Relaxed point defects in NaInMo2O8 (I-4)

Each is one defect in a periodic cell, named by the atoms that it adds and removes. Nearby atoms may have rearranged, and its site needn't be the most stable one. Unless it was free, the lattice is the bulk crystal's, which may come from another functional.

One interstitial H atom (HIn5Mo10Na5O40, charge -1), loosely relaxed in r2SCAN+rVV10:
61
Lattice="-7.5846 -2.5282 5.4999 -7.5846 -2.5282 -5.4999 2.5282 -7.5846 5.4999" pbc="T T T"
O -9.245 -3.743 -3.695
In -7.619 -5.08 -2.755
Mo -5.057 -2.545 -2.753
O -6.332 -3.409 -1.854
O -3.815 -1.672 -1.825
O -6.285 -5.872 -1.021
O -8.868 -4.264 -1.017
O -3.845 -4.251 -1.011
O -11.413 -5.831 -0.924
Mo -5.056 -10.112 0.021
Na -7.612 -7.566 -0.048
Mo -10.108 -5.081 -0.015
Mo -5.081 -5.043 -0.003
Na -2.57 -2.52 0.026
H -2.528 -5.054 0.846
O -5.849 -8.85 0.993
O -14.375 -6.316 0.995
O -9.308 -6.32 0.992
O -4.271 -6.301 0.984
O -10.886 -3.865 1.014
O -5.941 -3.833 0.956
O -0.782 -3.808 0.984
O -3.398 -8.895 1.805
O -6.732 -6.318 1.821
O -8.461 -3.787 1.849
O -8.446 -8.823 1.852
O -1.491 -6.469 1.851
O -11.778 -6.346 1.852
O -3.564 -3.641 1.852
Mo -2.526 -5.055 2.477
Mo -7.582 -10.093 2.749
In -10.113 -7.584 2.743
In -5.021 -7.558 2.745
Mo -7.594 -5.064 2.741
In -5.072 -2.51 2.782
O -3.729 -5.947 3.529
O -1.325 -4.162 3.529
O -6.305 -9.23 3.645
O -8.826 -10.968 3.673
O -11.355 -9.248 3.653
O -8.868 -5.919 3.653
O -6.343 -4.195 3.657
O -11.399 -11.851 4.512
O -8.791 -8.391 4.484
O -3.77 -8.373 4.48
O -6.352 -6.77 4.482
O -8.822 -3.318 4.512
O -1.223 -6.809 4.574
Na -10.07 -10.118 5.524
Na -5.054 -10.11 5.47
Mo -7.559 -7.597 5.498
Mo -2.531 -7.556 5.483
Na -5.027 -5.073 5.452
O -6.698 -8.806 6.455
O -1.757 -8.774 6.512
O -3.328 -6.318 6.492
O -4.182 -8.851 7.349
O -5.908 -6.322 7.321
Mo -5.045 -7.574 8.242
In -7.568 -10.127 8.282
O -6.298 -8.444 9.156

One interstitial H atom (HIn5Mo10Na5O40, atomic moments summing to 0.8 μB), loosely relaxed in r2SCAN+rVV10:
61
Lattice="-7.5846 -2.5282 5.4999 -7.5846 -2.5282 -5.4999 2.5282 -7.5846 5.4999" pbc="T T T"
Mo -7.584 -2.527 -5.487
O -9.238 -3.762 -3.688
In -7.598 -5.062 -2.765
Mo -5.054 -2.533 -2.757
O -6.306 -3.411 -1.839
O -3.802 -1.67 -1.837
O -6.3 -5.867 -1.03
O -11.376 -5.834 -0.972
O -8.867 -4.273 -1.03
O -3.803 -4.267 -0.986
Na -7.597 -7.588 -0.022
Mo -10.106 -5.063 -0.011
Mo -5.081 -5.051 -0.023
Na -2.539 -2.494 -0.002
H -2.529 -5.052 0.812
O -5.848 -8.855 0.997
O -14.375 -6.311 0.997
O -9.31 -6.305 0.988
O -4.24 -6.27 0.993
O -10.886 -3.832 1.005
O -5.873 -3.817 0.967
O -0.813 -3.839 0.994
O -3.402 -8.877 1.814
O -8.454 -8.836 1.85
O -11.77 -6.331 1.848
O -6.7 -6.311 1.803
O -8.444 -3.791 1.835
O -1.603 -6.428 1.868
O -3.452 -3.683 1.87
Mo -2.527 -5.056 2.646
Mo -7.585 -10.106 2.744
In -10.112 -7.583 2.737
In -5.042 -7.576 2.735
Mo -7.576 -5.062 2.728
In -5.073 -2.51 2.76
O -11.386 -9.242 3.645
O -8.839 -5.926 3.644
O -3.77 -5.911 3.601
O -6.323 -4.192 3.641
O -1.286 -4.199 3.603
O -8.839 -10.969 3.661
O -6.334 -9.228 3.662
O -11.402 -11.856 4.502
O -8.835 -8.373 4.513
O -3.771 -8.366 4.47
O -6.339 -6.773 4.471
O -1.262 -6.806 4.528
O -8.82 -3.312 4.501
Na -10.1 -10.145 5.498
Na -5.055 -10.111 5.475
Mo -7.559 -7.588 5.478
Mo -2.534 -7.576 5.489
Na -5.043 -5.052 5.478
O -6.764 -8.822 6.466
O -1.752 -8.806 6.504
O -3.327 -6.333 6.489
O -4.196 -8.848 7.333
O -5.94 -6.328 7.305
Mo -5.063 -7.576 8.229
In -7.567 -10.129 8.26
O -6.317 -8.447 9.14

One interstitial H atom (HIn12Mo24Na12O96, charge +1), loosely relaxed in r2SCAN+rVV10:
145
Lattice="7.5846 7.5846 5.4999 7.5846 -7.5846 -5.4999 -5.0564 5.0564 -10.9999" pbc="T T T"
O 1.675 -1.4 -15.475
O 4.154 -1.299 -14.644
In 2.511 -0.023 -13.739
O -1.264 1.665 -12.855
O 3.781 -3.409 -12.839
O 3.807 1.607 -12.811
O 3.831 -0.831 -11.975
O 1.245 0.726 -11.992
O 6.304 0.865 -12.045
Na 7.593 2.587 -11.173
Mo 5.069 0.055 -11.047
Na -2.526 2.53 -10.998
Na 2.524 2.528 -11.003
Mo -0.011 5.053 -10.987
O 4.293 -3.786 -10.038
O 6.007 -1.018 -9.954
O -0.774 1.281 -9.981
O 4.323 1.29 -10.024
O 0.779 3.805 -9.991
O 5.864 3.898 -10.017
O -0.797 6.3 -9.978
O 4.278 6.317 -10.019
O 3.471 -1.244 -9.187
O 1.701 1.236 -9.171
O 3.39 3.814 -9.153
O 1.668 6.323 -9.17
O 6.713 -3.739 -9.148
O 6.765 1.552 -9.06
O 8.382 3.633 -9.127
O -1.686 3.823 -9.15
O 6.726 6.377 -9.142
H 7.419 2.312 -9.014
In 5.063 -2.531 -8.256
Mo 7.642 -0.067 -8.343
Mo 2.56 -0.017 -8.255
In 0.005 2.531 -8.256
Mo 7.566 5.054 -8.304
In 0.011 7.589 -8.271
In 10.139 2.535 -8.235
In 4.974 2.585 -8.194
Mo -2.526 5.07 -8.213
Mo 2.521 5.076 -8.238
In 5.061 7.601 -8.247
O 6.34 -0.755 -7.405
O 8.813 0.769 -7.363
O 6.306 4.246 -7.368
O 8.843 5.837 -7.365
O 1.283 9.236 -7.352
O 6.348 -5.881 -7.34
O 1.295 -0.874 -7.347
O 3.799 0.892 -7.345
O 1.252 4.203 -7.346
O -1.276 5.967 -7.305
O 3.791 5.958 -7.341
O 6.345 -3.233 -6.49
O 3.789 -1.704 -6.537
O 1.271 1.738 -6.516
O 11.384 1.72 -6.503
O 8.818 3.218 -6.459
O -1.295 3.342 -6.525
O 3.74 3.36 -6.487
O 1.29 6.769 -6.521
O 6.34 6.818 -6.461
O 3.754 8.404 -6.468
O 8.822 -1.77 -6.448
O 6.306 1.824 -6.394
Na 5.07 -5.037 -5.505
Mo 2.547 -2.511 -5.532
Na 0 0.002 -5.509
Na 5.068 0.015 -5.485
Na 10.113 -0.019 -5.48
Mo -2.53 2.536 -5.525
Mo 2.511 2.516 -5.5
Na -0.005 5.045 -5.513
Na 10.095 5.035 -5.497
Na 5.064 5.06 -5.485
Mo 2.523 7.56 -5.51
Mo 7.582 7.582 -5.457
Mo 7.594 -2.545 -5.431
Mo 7.578 2.519 -5.395
O 8.358 -3.853 -4.488
O 1.75 -1.284 -4.528
O 6.777 -1.286 -4.462
O 3.316 1.277 -4.516
O 1.712 3.726 -4.478
O 3.296 6.311 -4.527
O 8.386 6.326 -4.475
O 3.253 11.327 -4.544
O 8.375 1.225 -4.45
O 6.803 3.819 -4.435
O 1.604 8.683 -4.437
O 5.93 -3.803 -3.664
O 9.226 -1.351 -3.678
O 4.192 -1.243 -3.654
O 0.869 1.251 -3.657
O 10.998 1.272 -3.67
O 9.26 3.742 -3.662
O 5.917 6.374 -3.675
O 4.133 8.831 -3.67
O 5.935 1.294 -3.644
O 4.189 3.79 -3.642
O 0.889 6.164 -3.6
Mo 5.05 -2.529 -2.77
In 2.532 0.003 -2.755
In 12.655 0.019 -2.785
Mo 0.009 2.547 -2.78
Mo 10.116 -2.556 -2.731
In 7.577 -0.02 -2.727
Mo 5.06 2.534 -2.72
Mo 10.13 2.508 -2.728
In 2.564 5 -2.707
In 7.592 5.057 -2.736
Mo 5.037 7.596 -2.743
O 11.37 -1.617 -1.881
O 11.395 3.41 -1.854
O 3.78 6.698 -1.852
O 6.305 -1.695 -1.829
O 8.877 1.637 -1.803
O 3.791 1.653 -1.837
O 1.265 3.375 -1.839
O 6.31 3.395 -1.792
O 6.286 8.478 -1.831
O 13.929 -0.783 -1.075
O 3.804 -0.788 -0.982
O 8.869 -0.814 -1.023
O 1.258 0.788 -0.967
O 6.291 0.775 -0.994
O 11.37 0.83 -1.027
O 3.825 4.248 -0.983
O 8.885 4.261 -1.015
O 6.308 5.861 -1.035
Mo 10.107 0.038 -0.049
Na 2.531 2.514 0.015
Na 7.594 2.53 0.004
Mo 5.082 5.059 -0.013
O 5.868 3.829 1.004
O 10.926 3.851 0.981
O 4.294 6.313 0.965
O 5.871 8.913 1.002
O 3.401 3.796 1.834
O 8.476 3.794 1.849
O 6.733 6.308 1.8
Mo 7.592 5.061 2.732
O 8.848 5.942 3.64
Mo 7.583 7.555 5.469

One interstitial H atom (HIn5Mo10Na5O40, charge +1), loosely relaxed in HSE06:
61
Lattice="-7.5846 -2.5282 5.4999 -7.5846 -2.5282 -5.4999 2.5282 -7.5846 5.4999" pbc="T T T"
In -7.544 -5.09 -2.751
Mo -5.08 -2.515 -2.743
O -6.332 -3.388 -1.862
O -3.833 -1.665 -1.836
O -11.384 -5.77 -1.009
O -6.312 -5.827 -1.015
O -8.913 -4.276 -0.998
O -3.839 -4.278 -0.983
Na -7.578 -7.567 -0.181
Mo -5.078 -5.072 -0.008
Mo -10.131 -5.043 0.009
Na -7.588 -2.542 0.017
Na -2.526 -2.545 0.002
O -5.885 -8.96 1.025
O -14.413 -6.313 0.967
O -9.356 -6.278 0.991
O -4.345 -6.318 0.986
O -5.884 -3.894 1.024
O -10.901 -3.805 1.005
O -0.742 -3.799 1.043
O -1.699 -6.272 1.833
O -8.451 -3.832 1.842
O -3.439 -3.792 1.839
O -3.42 -8.856 1.851
O -8.356 -8.58 1.932
O -6.814 -6.508 1.897
O -11.805 -6.297 1.857
O -1.655 -1.344 1.882
H -7.719 -7.797 1.983
Mo -7.539 -10.167 2.698
Mo -7.614 -5.099 2.721
Mo -2.547 -5.032 2.738
In -10.198 -7.553 2.796
In -5.016 -7.578 2.776
In -5.074 -2.558 2.755
O -8.825 -10.879 3.605
O -11.382 -9.258 3.647
O -6.355 -9.341 3.641
O -8.863 -5.891 3.649
O -3.781 -5.908 3.649
O -6.364 -4.283 3.631
O -1.312 -4.176 3.647
O -11.399 -11.898 4.482
O -3.759 -8.365 4.517
O -6.344 -6.905 4.534
O -1.275 -6.792 4.469
O -8.833 -3.308 4.5
O -8.846 -8.303 4.577
Na -10.126 -10.11 5.507
Mo -2.505 -7.558 5.469
Na -5.057 -5.068 5.491
Mo -7.592 -2.548 5.482
Mo -7.588 -7.605 5.565
O -6.816 -8.869 6.538
O -1.625 -8.657 6.543
O -3.224 -6.317 6.478
O -4.117 -8.856 7.327
O -5.861 -6.378 7.335
In -7.593 -10.126 8.235
Mo -5.016 -7.625 8.234
O -6.266 -8.464 9.14

One interstitial H atom (HIn5Mo10Na5O40, atomic moments summing to 0.9 μB), loosely relaxed in HSE06:
61
Lattice="-7.5846 -2.5282 5.4999 -7.5846 -2.5282 -5.4999 2.5282 -7.5846 5.4999" pbc="T T T"
O -9.142 -3.78 -3.66
In -7.574 -5.048 -2.8
Mo -5.047 -2.533 -2.76
O -6.28 -3.381 -1.84
O -3.81 -1.673 -1.847
O -9.018 -4.142 -1.1
O -6.333 -5.809 -1.021
O -3.813 -4.292 -0.97
Na -7.588 -7.573 -0.153
Mo -5.079 -5.065 -0.022
Mo -10.156 -5.037 -0.031
Na -2.512 -2.519 0.028
Mo -0.023 -0.024 0.017
O -5.814 -8.843 0.945
O -9.323 -6.243 0.92
O -14.333 -6.291 0.982
O -4.343 -6.302 0.987
O -5.861 -3.861 0.999
O -10.917 -3.832 1.002
O -1.691 -6.297 1.838
O -8.453 -3.824 1.832
O -3.383 -8.859 1.857
O -6.805 -6.425 1.876
O -11.746 -6.325 1.868
O -3.42 -3.807 1.852
O -8.356 -8.698 1.956
H -7.719 -7.946 2.012
Mo -7.614 -5.084 2.735
Mo -2.535 -5.046 2.742
In -5.087 -2.543 2.737
In -10.156 -7.613 2.792
In -5.026 -7.593 2.759
Mo -7.502 -10.239 2.944
O -8.964 -11.01 3.615
O -8.872 -5.927 3.63
O -3.78 -5.919 3.642
O -6.34 -4.253 3.609
O -1.314 -4.148 3.645
O -11.43 -9.26 3.672
O -6.264 -9.184 3.681
O -11.452 -11.907 4.486
O -8.812 -8.394 4.538
O -3.753 -8.352 4.52
O -6.362 -6.807 4.534
O -1.271 -6.793 4.464
O -8.819 -3.326 4.486
O -3.811 -3.312 4.529
Na -10.157 -10.134 5.498
Na -5.048 -10.106 5.495
Mo -7.572 -7.618 5.517
Mo -2.498 -7.571 5.477
Na -5.044 -5.08 5.504
O -6.801 -8.853 6.522
O -1.71 -8.774 6.465
O -8.359 -6.38 6.496
O -3.228 -6.336 6.505
O -4.174 -8.845 7.338
O -5.894 -6.359 7.331
In -7.588 -10.127 8.247
Mo -5.058 -7.613 8.238
O -6.325 -8.451 9.121

One interstitial H atom (HIn5Mo10Na5O40, charge -1), loosely relaxed in HSE06:
61
Lattice="-7.5846 -2.5282 5.4999 -7.5846 -2.5282 -5.4999 2.5282 -7.5846 5.4999" pbc="T T T"
Mo -7.584 -2.527 -5.481
O -9.257 -3.733 -3.681
In -7.623 -5.082 -2.756
Mo -5.058 -2.548 -2.752
O -6.326 -3.402 -1.871
O -3.825 -1.684 -1.839
O -6.282 -5.851 -1.021
O -8.873 -4.286 -1.012
O -3.852 -4.275 -1.005
O -11.409 -5.807 -0.911
Na -7.613 -7.567 -0.05
Mo -10.109 -5.08 -0.014
Mo -5.086 -5.048 -0.009
Na -2.573 -2.523 0.03
H -2.527 -5.054 0.853
O -5.923 -3.846 0.945
O -5.821 -8.855 0.985
O -14.401 -6.311 0.986
O -9.33 -6.314 0.984
O -4.294 -6.296 0.975
O -10.861 -3.87 1.007
O -3.385 -8.905 1.819
O -6.744 -6.308 1.835
O -8.437 -8.83 1.87
O -1.498 -6.462 1.879
O -11.787 -6.338 1.869
O -8.455 -3.791 1.868
O -3.556 -3.648 1.88
Mo -2.527 -5.055 2.496
In -10.112 -7.584 2.74
In -5.017 -7.556 2.744
Mo -7.597 -5.064 2.74
Mo -7.581 -10.091 2.75
In -5.065 -2.514 2.784
O -3.731 -5.949 3.506
O -1.324 -4.16 3.507
O -11.361 -9.257 3.636
O -6.311 -9.238 3.629
O -8.863 -5.911 3.635
O -6.354 -4.206 3.641
O -8.817 -10.956 3.659
O -11.403 -11.876 4.518
O -8.784 -8.367 4.492
O -3.765 -8.352 4.486
O -6.355 -6.79 4.482
O -8.819 -3.293 4.518
O -1.227 -6.833 4.587
Na -10.068 -10.116 5.529
Na -5.054 -10.111 5.47
Mo -7.554 -7.591 5.491
Mo -2.53 -7.557 5.484
Na -5.026 -5.073 5.45
O -6.716 -8.793 6.443
O -1.781 -8.768 6.504
O -8.343 -6.341 6.476
O -3.305 -6.322 6.484
O -5.896 -6.331 7.336
O -4.187 -8.847 7.367
Mo -5.043 -7.575 8.241
In -7.574 -10.125 8.284
O -6.288 -8.435 9.14
